Relaxed structures from a DFT study of these cases:
- a 2-atom Ni cluster on bare MgO(100)
- a single Ni adatom on bare MgO(100)
- a 3-atom Ni cluster on bare MgO(100)
- a 4-atom Ni cluster on bare MgO(100)
- a 5-atom Ni cluster on bare MgO(100)
- a 6-atom Ni cluster on bare MgO(100)

They can include metastable forms and reference structures, such as a clean host or a free molecule. Learned potentials proposed many of the starting structures, and made any amorphous part.

A slab (Mg48Ni4O48, net moment 2 μB), relaxed in rev-vdW-DF2 with the first 32 atoms held:
100
Lattice="11.8655 0 0 0 11.8655 0 0 0 22.7" pbc="T T F"
O 1.465 1.476 2
O 4.431 1.476 2
O 7.398 1.476 2
O 10.364 1.476 2
Mg 2.948 2.96 2.04
Mg 5.915 2.96 2.04
Mg 8.881 2.96 2.04
Mg 11.847 2.96 2.04
O 1.465 4.443 2
O 4.431 4.443 2
O 7.398 4.443 2
O 10.364 4.443 2
Mg 2.948 5.926 2.04
Mg 5.915 5.926 2.04
Mg 8.881 5.926 2.04
Mg 11.847 5.926 2.04
O 1.465 7.409 2
O 4.431 7.409 2
O 7.398 7.409 2
O 10.364 7.409 2
Mg 2.948 8.892 2.04
Mg 5.915 8.892 2.04
Mg 8.881 8.892 2.04
Mg 11.847 8.892 2.04
O 1.465 10.376 2
O 4.431 10.376 2
O 7.398 10.376 2
O 10.364 10.376 2
Mg 2.948 11.859 2.04
Mg 5.915 11.859 2.04
Mg 8.881 11.859 2.04
Mg 11.847 11.859 2.04
Mg 4.434 1.473 4.147
Mg 7.395 1.473 4.147
O 5.915 2.956 4.144
Mg 1.48 4.427 4.138
Mg 10.349 4.427 4.139
O 5.915 5.926 4.145
Mg 1.48 7.425 4.138
Mg 10.349 7.425 4.139
O 5.915 8.896 4.144
Mg 4.434 10.379 4.147
Mg 7.395 10.379 4.147
O 2.952 11.859 4.145
O 5.915 11.859 4.145
O 8.877 11.859 4.145
O 11.847 11.859 4.145
Mg 1.468 1.473 4.154
Mg 10.361 1.473 4.155
O 2.949 2.959 4.151
O 8.88 2.959 4.151
O 11.847 2.971 4.167
Mg 4.435 4.44 4.155
Mg 7.394 4.44 4.155
O 2.937 5.926 4.168
O 8.892 5.926 4.168
O 11.847 5.926 4.17
Mg 4.435 7.412 4.155
Mg 7.394 7.412 4.155
O 2.949 8.893 4.151
O 8.88 8.893 4.151
O 11.847 8.881 4.167
Mg 1.468 10.379 4.155
Mg 10.361 10.379 4.155
Mg 11.847 5.926 6.193
O 1.473 1.462 6.284
O 4.439 1.469 6.292
O 7.391 1.469 6.292
O 10.356 1.462 6.284
Mg 2.983 2.924 6.288
Mg 8.846 2.924 6.289
Mg 11.847 2.885 6.319
Mg 5.915 2.956 6.268
O 1.51 4.397 6.299
O 4.446 4.434 6.283
O 7.383 4.434 6.284
O 10.319 4.397 6.299
Mg 3.023 5.926 6.318
Mg 5.915 5.926 6.27
Mg 8.806 5.926 6.319
O 4.446 7.418 6.283
O 7.383 7.418 6.284
O 1.51 7.455 6.299
O 10.319 7.455 6.299
Mg 2.983 8.928 6.288
Mg 5.915 8.896 6.268
Mg 8.846 8.928 6.289
Mg 11.847 8.967 6.32
O 1.473 10.39 6.284
O 4.439 10.383 6.292
O 7.391 10.383 6.292
O 10.356 10.39 6.284
Mg 2.951 11.859 6.267
Mg 5.915 11.859 6.267
Mg 8.878 11.859 6.267
Mg 11.847 11.859 6.269
Ni 1.115 4.793 8.197
Ni 10.714 4.794 8.197
Ni 1.115 7.059 8.197
Ni 10.715 7.059 8.197

A slab (Mg48Ni4O48, net moment 4 μB), relaxed in PBEsol with the first 32 atoms held:
100
Lattice="11.8655 0 0 0 11.8655 0 0 0 22.7" pbc="T T F"
O 1.465 1.476 2
O 4.431 1.476 2
O 7.398 1.476 2
O 10.364 1.476 2
Mg 2.948 2.96 2.04
Mg 5.915 2.96 2.04
Mg 8.881 2.96 2.04
Mg 11.847 2.96 2.04
O 1.465 4.443 2
O 4.431 4.443 2
O 7.398 4.443 2
O 10.364 4.443 2
Mg 2.948 5.926 2.04
Mg 5.915 5.926 2.04
Mg 8.881 5.926 2.04
Mg 11.847 5.926 2.04
O 1.465 7.409 2
O 4.431 7.409 2
O 7.398 7.409 2
O 10.364 7.409 2
Mg 2.948 8.892 2.04
Mg 5.915 8.892 2.04
Mg 8.881 8.892 2.04
Mg 11.847 8.892 2.04
O 1.465 10.376 2
O 4.431 10.376 2
O 7.398 10.376 2
O 10.364 10.376 2
Mg 2.948 11.859 2.04
Mg 5.915 11.859 2.04
Mg 8.881 11.859 2.04
Mg 11.847 11.859 2.04
Mg 1.467 1.477 4.129
Mg 4.43 1.477 4.128
Mg 7.396 1.477 4.128
Mg 10.366 1.477 4.128
O 2.948 2.958 4.129
O 5.909 2.957 4.124
O 8.881 2.957 4.125
O 11.853 2.957 4.124
Mg 1.468 4.438 4.131
Mg 4.429 4.438 4.131
Mg 7.395 4.438 4.137
Mg 10.367 4.438 4.138
O 2.948 5.924 4.13
O 5.918 5.931 4.143
O 11.844 5.931 4.143
Mg 1.466 7.408 4.138
Mg 4.431 7.408 4.138
Mg 7.398 7.407 4.139
Mg 10.364 7.407 4.139
O 2.948 8.895 4.13
O 5.918 8.889 4.141
O 11.844 8.889 4.141
Mg 1.469 10.381 4.129
Mg 4.427 10.381 4.128
Mg 7.394 10.381 4.136
Mg 10.368 10.381 4.136
O 2.948 11.861 4.128
O 5.91 11.86 4.125
O 8.881 11.859 4.125
O 11.852 11.86 4.126
O 8.881 5.941 4.181
O 8.881 8.878 4.176
Mg 2.948 -0.001 6.225
Mg 5.912 0.006 6.224
Mg 8.881 0.016 6.224
Mg 11.85 0.006 6.224
Mg 5.911 2.947 6.223
Mg 8.881 2.933 6.23
Mg 11.851 2.947 6.224
Mg 2.948 2.956 6.226
O 7.375 4.408 6.229
O 10.387 4.408 6.23
Mg 0.029 5.882 6.248
Mg 2.948 5.927 6.228
Mg 5.868 5.881 6.249
Mg 0.035 8.94 6.24
Mg 2.948 8.892 6.228
Mg 5.861 8.94 6.239
O 7.38 10.405 6.241
O 10.382 10.405 6.241
O 1.466 1.476 6.263
O 4.43 1.476 6.263
O 7.396 1.474 6.258
O 10.365 1.474 6.258
O 1.477 4.433 6.263
O 4.42 4.433 6.263
Mg 8.881 5.778 6.333
O 1.477 7.41 6.265
O 4.42 7.41 6.265
O 7.3 7.423 6.315
O 10.461 7.422 6.318
Mg 8.881 9.019 6.296
O 1.477 10.387 6.262
O 4.419 10.387 6.262
Ni 7.761 7.407 8.124
Ni 9.994 7.407 8.127
Ni 8.875 5.93 9.411
Ni 8.875 8.101 9.945

A slab (Mg48Ni4O48, net moment 3.9 μB), relaxed in rev-vdW-DF2 with the first 32 atoms held:
100
Lattice="11.8655 0 0 0 11.8655 0 0 0 22.7" pbc="T T F"
O 1.465 1.476 2
O 4.431 1.476 2
O 7.398 1.476 2
O 10.364 1.476 2
Mg 2.948 2.96 2.04
Mg 5.915 2.96 2.04
Mg 8.881 2.96 2.04
Mg 11.847 2.96 2.04
O 1.465 4.443 2
O 4.431 4.443 2
O 7.398 4.443 2
O 10.364 4.443 2
Mg 2.948 5.926 2.04
Mg 5.915 5.926 2.04
Mg 8.881 5.926 2.04
Mg 11.847 5.926 2.04
O 1.465 7.409 2
O 4.431 7.409 2
O 7.398 7.409 2
O 10.364 7.409 2
Mg 2.948 8.892 2.04
Mg 5.915 8.892 2.04
Mg 8.881 8.892 2.04
Mg 11.847 8.892 2.04
O 1.465 10.376 2
O 4.431 10.376 2
O 7.398 10.376 2
O 10.364 10.376 2
Mg 2.948 11.859 2.04
Mg 5.915 11.859 2.04
Mg 8.881 11.859 2.04
Mg 11.847 11.859 2.04
Mg 1.466 1.477 4.146
Mg 4.43 1.477 4.146
Mg 7.396 1.478 4.145
Mg 10.366 1.478 4.145
O 2.948 2.959 4.146
O 5.909 2.957 4.141
O 8.881 2.957 4.141
O 11.853 2.957 4.141
Mg 1.467 4.438 4.147
Mg 4.429 4.438 4.147
O 2.948 5.924 4.147
O 2.948 8.894 4.147
Mg 1.469 10.381 4.145
Mg 4.428 10.381 4.145
O 2.948 11.86 4.145
O 5.91 11.86 4.143
O 8.881 11.859 4.142
O 11.851 11.86 4.143
Mg 7.396 4.438 4.154
Mg 10.366 4.438 4.154
O 5.918 5.931 4.159
O 8.881 5.941 4.192
O 11.844 5.931 4.159
Mg 1.466 7.408 4.153
Mg 4.43 7.408 4.153
Mg 7.398 7.406 4.155
Mg 10.364 7.406 4.156
O 5.918 8.889 4.158
O 8.881 8.879 4.188
O 11.844 8.889 4.158
Mg 7.394 10.381 4.152
Mg 10.368 10.381 4.152
Mg 2.948 -0.001 6.263
Mg 5.913 0.005 6.262
Mg 8.881 0.014 6.262
Mg 11.849 0.005 6.262
O 1.466 1.476 6.293
O 4.43 1.476 6.293
O 7.397 1.475 6.288
O 10.365 1.475 6.289
Mg 5.912 2.949 6.262
Mg 8.881 2.939 6.269
Mg 11.85 2.949 6.262
Mg 2.948 2.956 6.264
O 1.475 4.434 6.293
O 4.421 4.434 6.293
O 7.377 4.413 6.257
O 10.385 4.413 6.257
Mg 0.024 5.885 6.281
Mg 2.948 5.926 6.266
Mg 5.873 5.885 6.281
O 1.474 7.41 6.293
O 4.422 7.41 6.293
Mg 0.031 8.935 6.272
Mg 2.948 8.892 6.265
Mg 5.865 8.935 6.271
Mg 8.881 9.004 6.317
O 1.476 10.386 6.292
O 4.42 10.386 6.292
O 7.383 10.399 6.271
O 10.379 10.399 6.271
Mg 8.881 5.795 6.359
O 7.318 7.422 6.352
O 10.443 7.422 6.354
Ni 7.748 7.406 8.209
Ni 10.011 7.407 8.211
Ni 8.878 5.823 9.416
Ni 8.877 7.986 10.085

A slab (Mg48Ni5O48, net moment 4 μB), relaxed in r2SCAN+rVV10 with the first 32 atoms held:
101
Lattice="11.8655 0 0 0 11.8655 0 0 0 22.7" pbc="T T F"
O 1.465 1.476 2
O 4.431 1.476 2
O 7.398 1.476 2
O 10.364 1.476 2
Mg 2.948 2.96 2.04
Mg 5.915 2.96 2.04
Mg 8.881 2.96 2.04
Mg 11.847 2.96 2.04
O 1.465 4.443 2
O 4.431 4.443 2
O 7.398 4.443 2
O 10.364 4.443 2
Mg 2.948 5.926 2.04
Mg 5.915 5.926 2.04
Mg 8.881 5.926 2.04
Mg 11.847 5.926 2.04
O 1.465 7.409 2
O 4.431 7.409 2
O 7.398 7.409 2
O 10.364 7.409 2
Mg 2.948 8.892 2.04
Mg 5.915 8.892 2.04
Mg 8.881 8.892 2.04
Mg 11.847 8.892 2.04
O 1.465 10.376 2
O 4.431 10.376 2
O 7.398 10.376 2
O 10.364 10.376 2
Mg 2.948 11.859 2.04
Mg 5.915 11.859 2.04
Mg 8.881 11.859 2.04
Mg 11.847 11.859 2.04
O 11.847 0 4.134
Mg 1.482 1.487 4.106
Mg 4.437 1.477 4.12
Mg 7.392 1.477 4.12
Mg 10.347 1.487 4.106
O 11.847 2.947 4.136
O 2.947 2.959 4.122
O 5.915 2.963 4.114
O 8.882 2.959 4.122
Mg 4.436 4.448 4.115
Mg 7.393 4.448 4.115
Mg 1.47 4.45 4.12
Mg 10.359 4.45 4.12
O 2.953 5.923 4.114
O 5.915 5.926 4.116
O 8.877 5.923 4.114
O 11.847 5.92 4.115
Mg 1.462 7.412 4.129
Mg 4.433 7.408 4.119
Mg 7.397 7.408 4.119
Mg 10.367 7.412 4.129
O 2.95 8.893 4.123
O 5.915 8.889 4.115
O 8.879 8.893 4.123
O 11.847 8.905 4.146
Mg 1.477 10.355 4.117
Mg 4.434 10.37 4.124
Mg 7.395 10.37 4.124
Mg 10.352 10.355 4.117
O 2.94 11.863 4.135
O 5.915 11.858 4.116
O 8.889 11.863 4.135
Mg 11.847 11.843 6.13
O 4.446 1.486 6.224
O 7.383 1.486 6.224
Mg 2.989 2.994 6.212
Mg 5.915 2.963 6.203
Mg 8.84 2.994 6.212
Mg 11.847 3.032 6.222
O 1.472 4.447 6.233
O 4.438 4.449 6.233
O 7.391 4.449 6.233
O 10.357 4.447 6.233
Mg 2.952 5.927 6.204
Mg 5.915 5.928 6.205
Mg 8.877 5.927 6.204
Mg 11.847 5.927 6.207
O 1.48 7.382 6.212
O 4.439 7.402 6.234
O 7.391 7.402 6.234
O 10.349 7.382 6.212
Mg 2.974 8.857 6.233
Mg 5.915 8.889 6.207
Mg 8.855 8.857 6.233
O 1.522 10.37 6.228
O 4.447 10.366 6.228
O 7.381 10.366 6.228
O 10.307 10.37 6.228
Mg 3.03 11.854 6.247
Mg 5.915 11.856 6.208
Mg 8.799 11.854 6.247
O 1.502 1.523 6.258
O 10.327 1.524 6.258
Mg 11.847 8.795 6.354
Ni 1.148 1.062 8.137
Ni 10.681 1.063 8.136
Ni 1.099 10.626 8.157
Ni 10.731 10.627 8.157
Ni 11.848 9.025 9.264

A slab (Mg48Ni5O48, net moment 2 μB), relaxed in r2SCAN+rVV10 with the first 32 atoms held:
101
Lattice="11.8655 0 0 0 11.8655 0 0 0 22.7" pbc="T T F"
O 1.465 1.476 2
O 4.431 1.476 2
O 7.398 1.476 2
O 10.364 1.476 2
Mg 2.948 2.96 2.04
Mg 5.915 2.96 2.04
Mg 8.881 2.96 2.04
Mg 11.847 2.96 2.04
O 1.465 4.443 2
O 4.431 4.443 2
O 7.398 4.443 2
O 10.364 4.443 2
Mg 2.948 5.926 2.04
Mg 5.915 5.926 2.04
Mg 8.881 5.926 2.04
Mg 11.847 5.926 2.04
O 1.465 7.409 2
O 4.431 7.409 2
O 7.398 7.409 2
O 10.364 7.409 2
Mg 2.948 8.892 2.04
Mg 5.915 8.892 2.04
Mg 8.881 8.892 2.04
Mg 11.847 8.892 2.04
O 1.465 10.376 2
O 4.431 10.376 2
O 7.398 10.376 2
O 10.364 10.376 2
Mg 2.948 11.859 2.04
Mg 5.915 11.859 2.04
Mg 8.881 11.859 2.04
Mg 11.847 11.859 2.04
Mg 1.462 1.48 4.122
Mg 4.434 1.48 4.122
Mg 7.401 1.48 4.114
Mg 10.361 1.48 4.115
O 2.948 2.96 4.113
O 5.919 2.96 4.112
O 8.881 2.96 4.113
O 11.843 2.96 4.112
Mg 1.462 4.439 4.122
Mg 4.434 4.439 4.122
Mg 7.401 4.439 4.114
Mg 10.361 4.439 4.115
O 2.948 5.937 4.137
O 5.916 5.925 4.12
O 8.881 5.922 4.112
O 11.846 5.925 4.12
Mg 1.448 7.392 4.109
Mg 4.448 7.392 4.109
Mg 7.402 7.407 4.122
Mg 10.36 7.407 4.122
O 2.948 8.892 4.131
O 5.904 8.892 4.137
O 8.881 8.892 4.113
O 11.858 8.892 4.137
Mg 1.448 10.393 4.109
Mg 4.449 10.393 4.109
Mg 7.402 10.378 4.122
Mg 10.36 10.378 4.122
O 2.948 11.848 4.137
O 5.916 11.86 4.12
O 8.881 11.863 4.112
O 11.846 11.86 4.12
Mg 2.949 8.892 6.118
Mg 5.951 0.03 6.218
Mg 11.811 0.03 6.218
O 1.456 1.493 6.22
O 4.441 1.493 6.22
O 7.405 1.484 6.228
O 10.357 1.484 6.228
Mg 2.948 2.959 6.203
Mg 5.917 2.959 6.201
Mg 8.881 2.96 6.2
Mg 11.845 2.959 6.201
O 1.456 4.426 6.22
O 4.441 4.427 6.22
O 7.405 4.436 6.228
O 10.357 4.436 6.228
Mg 5.951 5.889 6.218
Mg 8.881 5.923 6.201
Mg 11.81 5.889 6.218
O 1.418 7.362 6.232
O 4.478 7.362 6.232
O 7.414 7.4 6.221
O 10.348 7.4 6.221
Mg 8.881 8.892 6.204
O 1.418 10.422 6.232
O 4.478 10.422 6.232
O 7.414 10.385 6.221
O 10.348 10.385 6.22
Mg 8.881 11.861 6.201
Mg 2.948 0.074 6.26
Mg 2.948 5.845 6.26
Mg 5.996 8.893 6.26
Mg 11.766 8.893 6.26
Ni 1.812 7.757 8.105
Ni 4.084 7.757 8.105
Ni 1.812 10.028 8.105
Ni 4.084 10.028 8.105
Ni 2.948 8.893 9.794

A slab (Mg48Ni5O48, net moment 4 μB), relaxed in PBEsol with the first 32 atoms held:
101
Lattice="11.8655 0 0 0 11.8655 0 0 0 22.7" pbc="T T F"
O 1.465 1.476 2
O 4.431 1.476 2
O 7.398 1.476 2
O 10.364 1.476 2
Mg 2.948 2.96 2.04
Mg 5.915 2.96 2.04
Mg 8.881 2.96 2.04
Mg 11.847 2.96 2.04
O 1.465 4.443 2
O 4.431 4.443 2
O 7.398 4.443 2
O 10.364 4.443 2
Mg 2.948 5.926 2.04
Mg 5.915 5.926 2.04
Mg 8.881 5.926 2.04
Mg 11.847 5.926 2.04
O 1.465 7.409 2
O 4.431 7.409 2
O 7.398 7.409 2
O 10.364 7.409 2
Mg 2.948 8.892 2.04
Mg 5.915 8.892 2.04
Mg 8.881 8.892 2.04
Mg 11.847 8.892 2.04
O 1.465 10.376 2
O 4.431 10.376 2
O 7.398 10.376 2
O 10.364 10.376 2
Mg 2.948 11.859 2.04
Mg 5.915 11.859 2.04
Mg 8.881 11.859 2.04
Mg 11.847 11.859 2.04
O 11.847 -0.001 4.146
Mg 1.482 1.488 4.118
Mg 4.436 1.478 4.135
Mg 7.393 1.478 4.135
Mg 10.347 1.488 4.118
O 2.948 2.959 4.136
O 5.915 2.963 4.127
O 8.882 2.959 4.136
Mg 4.435 4.448 4.129
Mg 7.394 4.448 4.129
Mg 1.469 4.45 4.136
Mg 10.36 4.45 4.136
O 2.953 5.923 4.126
O 5.915 5.926 4.128
O 8.876 5.923 4.126
O 11.847 5.92 4.128
Mg 1.462 7.412 4.145
Mg 4.432 7.407 4.133
Mg 7.397 7.407 4.133
Mg 10.367 7.412 4.145
O 2.95 8.893 4.137
O 5.915 8.889 4.127
O 8.879 8.893 4.137
Mg 1.477 10.354 4.127
Mg 4.434 10.37 4.138
Mg 7.395 10.37 4.138
Mg 10.352 10.354 4.128
O 2.939 11.863 4.149
O 5.915 11.859 4.128
O 8.89 11.863 4.149
O 11.847 2.945 4.154
O 11.847 8.906 4.163
Mg 11.847 11.836 6.148
Mg 2.99 2.997 6.242
Mg 5.915 2.964 6.228
Mg 8.839 2.997 6.242
Mg 2.952 5.927 6.229
Mg 5.915 5.929 6.229
Mg 8.877 5.927 6.229
Mg 11.847 5.927 6.235
O 1.484 7.381 6.24
O 10.345 7.382 6.24
Mg 5.915 8.888 6.231
Mg 5.915 11.856 6.232
O 1.511 1.527 6.283
O 4.447 1.486 6.255
O 7.381 1.486 6.255
O 10.318 1.527 6.283
Mg 11.847 3.031 6.26
O 1.473 4.449 6.261
O 4.44 4.45 6.262
O 7.389 4.45 6.262
O 10.356 4.449 6.261
O 4.44 7.401 6.263
O 7.389 7.401 6.263
Mg 2.977 8.856 6.262
Mg 8.852 8.856 6.263
O 1.529 10.369 6.252
O 4.45 10.366 6.256
O 7.38 10.366 6.257
O 10.3 10.369 6.253
Mg 3.032 11.855 6.275
Mg 8.797 11.855 6.275
Mg 11.847 8.79 6.398
Ni 1.132 1.038 8.12
Ni 10.697 1.038 8.12
Ni 1.113 10.62 8.156
Ni 10.718 10.621 8.157
Ni 11.848 9.068 9.276

A slab (Mg48Ni5O48, net moment 4 μB), relaxed in rev-vdW-DF2 with the first 32 atoms held:
101
Lattice="11.8655 0 0 0 11.8655 0 0 0 22.7" pbc="T T F"
O 1.465 1.476 2
O 4.431 1.476 2
O 7.398 1.476 2
O 10.364 1.476 2
Mg 2.948 2.96 2.04
Mg 5.915 2.96 2.04
Mg 8.881 2.96 2.04
Mg 11.847 2.96 2.04
O 1.465 4.443 2
O 4.431 4.443 2
O 7.398 4.443 2
O 10.364 4.443 2
Mg 2.948 5.926 2.04
Mg 5.915 5.926 2.04
Mg 8.881 5.926 2.04
Mg 11.847 5.926 2.04
O 1.465 7.409 2
O 4.431 7.409 2
O 7.398 7.409 2
O 10.364 7.409 2
Mg 2.948 8.892 2.04
Mg 5.915 8.892 2.04
Mg 8.881 8.892 2.04
Mg 11.847 8.892 2.04
O 1.465 10.376 2
O 4.431 10.376 2
O 7.398 10.376 2
O 10.364 10.376 2
Mg 2.948 11.859 2.04
Mg 5.915 11.859 2.04
Mg 8.881 11.859 2.04
Mg 11.847 11.859 2.04
Mg 1.481 1.486 4.136
Mg 10.348 1.486 4.136
O 5.915 2.963 4.143
Mg 4.435 4.448 4.146
Mg 7.394 4.448 4.146
O 2.952 5.923 4.143
O 5.915 5.926 4.145
O 8.877 5.923 4.143
O 11.847 5.92 4.144
Mg 4.432 7.407 4.149
Mg 7.397 7.407 4.149
O 5.915 8.889 4.144
Mg 1.476 10.355 4.146
Mg 10.353 10.355 4.146
O 5.915 11.859 4.145
Mg 4.436 1.478 4.151
Mg 7.393 1.478 4.151
O 11.847 2.946 4.168
O 2.947 2.959 4.152
O 8.882 2.959 4.152
Mg 1.469 4.45 4.152
Mg 10.36 4.45 4.152
Mg 1.462 7.412 4.161
Mg 10.367 7.412 4.161
O 2.95 8.893 4.152
O 8.879 8.893 4.152
O 11.847 8.905 4.175
Mg 4.434 10.37 4.154
Mg 7.395 10.37 4.154
O 2.94 11.862 4.163
O 8.889 11.862 4.163
O 11.847 11.864 4.169
Mg 11.847 11.838 6.195
O 1.506 1.521 6.317
O 4.446 1.486 6.283
O 7.383 1.486 6.283
O 10.323 1.521 6.317
Mg 2.987 2.995 6.277
Mg 5.915 2.963 6.264
Mg 8.842 2.995 6.277
Mg 11.847 3.029 6.291
O 1.472 4.449 6.29
O 4.439 4.449 6.292
O 7.39 4.449 6.292
O 10.357 4.449 6.29
Mg 2.951 5.927 6.266
Mg 5.915 5.928 6.267
Mg 8.878 5.927 6.266
Mg 11.847 5.927 6.27
O 1.482 7.385 6.269
O 4.439 7.402 6.293
O 7.39 7.402 6.293
O 10.347 7.385 6.27
Mg 2.976 8.857 6.295
Mg 5.915 8.888 6.268
Mg 8.853 8.858 6.295
O 1.524 10.37 6.287
O 4.448 10.367 6.286
O 7.381 10.367 6.286
O 10.305 10.37 6.287
Mg 3.029 11.855 6.307
Mg 5.915 11.857 6.268
Mg 8.8 11.855 6.307
Mg 11.847 8.795 6.427
Ni 1.146 1.052 8.198
Ni 10.682 1.053 8.198
Ni 1.126 10.605 8.231
Ni 10.704 10.606 8.231
Ni 11.847 9.019 9.349

A slab (Mg48Ni5O48, net moment 2 μB), relaxed in PBEsol with the first 32 atoms held:
101
Lattice="11.8655 0 0 0 11.8655 0 0 0 22.7" pbc="T T F"
O 1.465 1.476 2
O 4.431 1.476 2
O 7.398 1.476 2
O 10.364 1.476 2
Mg 2.948 2.96 2.04
Mg 5.915 2.96 2.04
Mg 8.881 2.96 2.04
Mg 11.847 2.96 2.04
O 1.465 4.443 2
O 4.431 4.443 2
O 7.398 4.443 2
O 10.364 4.443 2
Mg 2.948 5.926 2.04
Mg 5.915 5.926 2.04
Mg 8.881 5.926 2.04
Mg 11.847 5.926 2.04
O 1.465 7.409 2
O 4.431 7.409 2
O 7.398 7.409 2
O 10.364 7.409 2
Mg 2.948 8.892 2.04
Mg 5.915 8.892 2.04
Mg 8.881 8.892 2.04
Mg 11.847 8.892 2.04
O 1.465 10.376 2
O 4.431 10.376 2
O 7.398 10.376 2
O 10.364 10.376 2
Mg 2.948 11.859 2.04
Mg 5.915 11.859 2.04
Mg 8.881 11.859 2.04
Mg 11.847 11.859 2.04
Mg 1.463 1.48 4.139
Mg 4.434 1.48 4.139
Mg 7.401 1.48 4.13
Mg 10.361 1.48 4.13
O 2.948 2.96 4.127
O 5.919 2.96 4.126
O 8.881 2.96 4.127
O 11.843 2.96 4.126
Mg 1.463 4.439 4.139
Mg 4.434 4.439 4.139
Mg 7.401 4.439 4.13
Mg 10.361 4.439 4.13
O 5.917 5.924 4.134
O 8.881 5.922 4.127
O 11.845 5.924 4.134
Mg 1.446 7.391 4.122
Mg 4.45 7.391 4.122
Mg 7.401 7.407 4.139
Mg 10.361 7.407 4.139
O 2.948 8.892 4.147
O 8.881 8.892 4.127
Mg 1.446 10.394 4.122
Mg 4.45 10.394 4.122
Mg 7.401 10.378 4.139
Mg 10.361 10.378 4.139
O 5.917 11.861 4.134
O 8.881 11.863 4.127
O 11.845 11.861 4.134
O 2.948 5.938 4.154
O 5.902 8.892 4.153
O 11.86 8.892 4.154
O 2.948 11.846 4.154
Mg 2.949 8.892 6.14
Mg 2.948 2.959 6.23
Mg 5.918 2.959 6.228
Mg 8.881 2.96 6.228
Mg 11.844 2.959 6.228
Mg 8.881 5.923 6.228
Mg 8.881 8.892 6.231
Mg 8.881 11.862 6.228
Mg 5.954 0.033 6.251
Mg 11.808 0.033 6.251
Mg 2.948 0.074 6.295
O 1.455 1.495 6.254
O 4.441 1.495 6.254
O 7.407 1.485 6.262
O 10.355 1.486 6.262
O 1.455 4.424 6.254
O 4.441 4.424 6.254
O 7.407 4.434 6.262
O 10.355 4.434 6.262
Mg 2.948 5.845 6.295
Mg 5.954 5.886 6.251
Mg 11.808 5.886 6.252
O 1.407 7.351 6.259
O 4.489 7.351 6.259
O 7.416 7.399 6.254
O 10.345 7.399 6.254
Mg 5.996 8.893 6.295
Mg 11.766 8.893 6.295
O 1.407 10.434 6.259
O 4.49 10.434 6.259
O 7.416 10.386 6.254
O 10.345 10.386 6.254
Ni 1.815 7.759 8.095
Ni 4.082 7.759 8.095
Ni 1.815 10.026 8.095
Ni 4.082 10.026 8.095
Ni 2.948 8.892 9.756

A slab (Mg48Ni5O48, net moment 2 μB), relaxed in rev-vdW-DF2 with the first 32 atoms held:
101
Lattice="11.8655 0 0 0 11.8655 0 0 0 22.7" pbc="T T F"
O 1.465 1.476 2
O 4.431 1.476 2
O 7.398 1.476 2
O 10.364 1.476 2
Mg 2.948 2.96 2.04
Mg 5.915 2.96 2.04
Mg 8.881 2.96 2.04
Mg 11.847 2.96 2.04
O 1.465 4.443 2
O 4.431 4.443 2
O 7.398 4.443 2
O 10.364 4.443 2
Mg 2.948 5.926 2.04
Mg 5.915 5.926 2.04
Mg 8.881 5.926 2.04
Mg 11.847 5.926 2.04
O 1.465 7.409 2
O 4.431 7.409 2
O 7.398 7.409 2
O 10.364 7.409 2
Mg 2.948 8.892 2.04
Mg 5.915 8.892 2.04
Mg 8.881 8.892 2.04
Mg 11.847 8.892 2.04
O 1.465 10.376 2
O 4.431 10.376 2
O 7.398 10.376 2
O 10.364 10.376 2
Mg 2.948 11.859 2.04
Mg 5.915 11.859 2.04
Mg 8.881 11.859 2.04
Mg 11.847 11.859 2.04
Mg 7.401 1.48 4.146
Mg 10.361 1.48 4.146
O 2.948 2.96 4.143
O 5.918 2.96 4.143
O 8.881 2.96 4.144
O 11.844 2.96 4.143
Mg 7.401 4.439 4.146
Mg 10.361 4.44 4.146
O 8.881 5.922 4.143
Mg 1.448 7.393 4.14
Mg 4.448 7.393 4.139
O 8.881 8.892 4.143
Mg 1.448 10.392 4.139
Mg 4.448 10.392 4.139
O 8.881 11.862 4.144
Mg 1.463 1.48 4.154
Mg 4.434 1.48 4.154
Mg 1.463 4.439 4.154
Mg 4.434 4.439 4.154
O 2.948 5.937 4.168
O 5.916 5.924 4.15
O 11.846 5.924 4.15
Mg 7.401 7.407 4.154
Mg 10.361 7.407 4.154
O 2.948 8.892 4.171
O 5.904 8.892 4.167
O 11.858 8.892 4.168
Mg 7.401 10.378 4.154
Mg 10.361 10.378 4.154
O 2.948 11.848 4.168
O 5.916 11.86 4.15
O 11.846 11.86 4.151
Mg 2.949 8.892 6.187
Mg 5.952 0.031 6.284
Mg 11.81 0.031 6.284
Mg 2.948 0.071 6.325
O 1.456 1.493 6.282
O 4.44 1.493 6.282
O 7.406 1.484 6.291
O 10.356 1.484 6.291
Mg 2.948 2.959 6.266
Mg 5.917 2.959 6.265
Mg 8.881 2.96 6.264
Mg 11.845 2.959 6.265
O 1.456 4.426 6.282
O 4.44 4.427 6.282
O 7.406 4.435 6.291
O 10.356 4.435 6.291
Mg 2.948 5.848 6.325
Mg 5.952 5.888 6.284
Mg 8.881 5.923 6.265
Mg 11.81 5.889 6.284
O 1.414 7.358 6.292
O 4.482 7.358 6.292
O 7.414 7.4 6.282
O 10.348 7.4 6.282
Mg 5.993 8.893 6.325
Mg 8.881 8.892 6.267
Mg 11.769 8.893 6.325
O 1.414 10.426 6.292
O 4.482 10.426 6.292
O 7.414 10.384 6.282
O 10.348 10.385 6.282
Mg 8.881 11.861 6.265
Ni 1.802 7.747 8.173
Ni 4.094 7.747 8.173
Ni 1.802 10.038 8.173
Ni 4.094 10.038 8.173
Ni 2.948 8.892 9.858
